Relaxed crystal structures

Y3SiC (Cmcm), relaxed in r2SCAN:
{"group": "Cmcm", "cell": {"a": 3.725, "b": 12.411, "c": 9.521}, "sites": [["Y", "4c", 0, 0.0606, 0.25], ["Y", "8f", 0, 0.3718, 0.0536], ["Si", "4c", 0, 0.7471, 0.25], ["C", "4a", 0, 0, 0]]}

Y3IrC (Cmcm), relaxed in r2SCAN:
{"group": "Cmcm", "cell": {"a": 3.722, "b": 12.296, "c": 9.272}, "sites": [["Y", "4c", 0, 0.0752, 0.25], ["Y", "8f", 0, 0.3679, 0.0578], ["Ir", "4c", 0, 0.7464, 0.25], ["C", "4a", 0, 0, 0]]}

Lu3SiC (Cmcm), relaxed in r2SCAN:
{"group": "Cmcm", "cell": {"a": 3.594, "b": 12.026, "c": 9.217}, "sites": [["Lu", "4c", 0, 0.0577, 0.25], ["Lu", "8f", 0, 0.3713, 0.0509], ["Si", "4c", 0, 0.7477, 0.25], ["C", "4a", 0, 0, 0]]}

Th3SiC (Cmcm), relaxed in r2SCAN:
{"group": "Cmcm", "cell": {"a": 3.973, "b": 12.164, "c": 10.01}, "sites": [["Th", "4c", 0, 0.059, 0.25], ["Th", "8f", 0, 0.3652, 0.0529], ["Si", "4c", 0, 0.7527, 0.25], ["C", "4a", 0, 0, 0]]}

Y3IrC (Pnma), relaxed in r2SCAN:
{"group": "Pnma", "cell": {"a": 6.941, "b": 9.443, "c": 6.547}, "sites": [["Y", "4c", 0.0371, 0.25, 0.1049], ["Y", "8d", 0.1883, 0.0555, 0.6858], ["Ir", "4c", 0.4204, 0.25, 0.9689], ["C", "4a", 0, 0, 0]]}

Lu3RuC (P4/mmm), relaxed in r2SCAN:
{"group": "P4/mmm", "cell": {"a": 3.434, "c": 16.087}, "sites": [["Lu", "1a", 0, 0, 0], ["Ru", "2h", 0.5, 0.5, 0.1053], ["Lu", "2g", 0, 0, 0.1977], ["C", "2g", 0, 0, 0.3507], ["Lu", "2h", 0.5, 0.5, 0.3501], ["Lu", "1b", 0, 0, 0.5]]}

Lu3GeC (Cmcm), relaxed in r2SCAN:
{"group": "Cmcm", "cell": {"a": 3.596, "b": 12.189, "c": 9.234}, "sites": [["Lu", "4c", 0, 0.0562, 0.25], ["Lu", "8f", 0, 0.3735, 0.0524], ["Ge", "4c", 0, 0.7463, 0.25], ["C", "4a", 0, 0, 0]]}
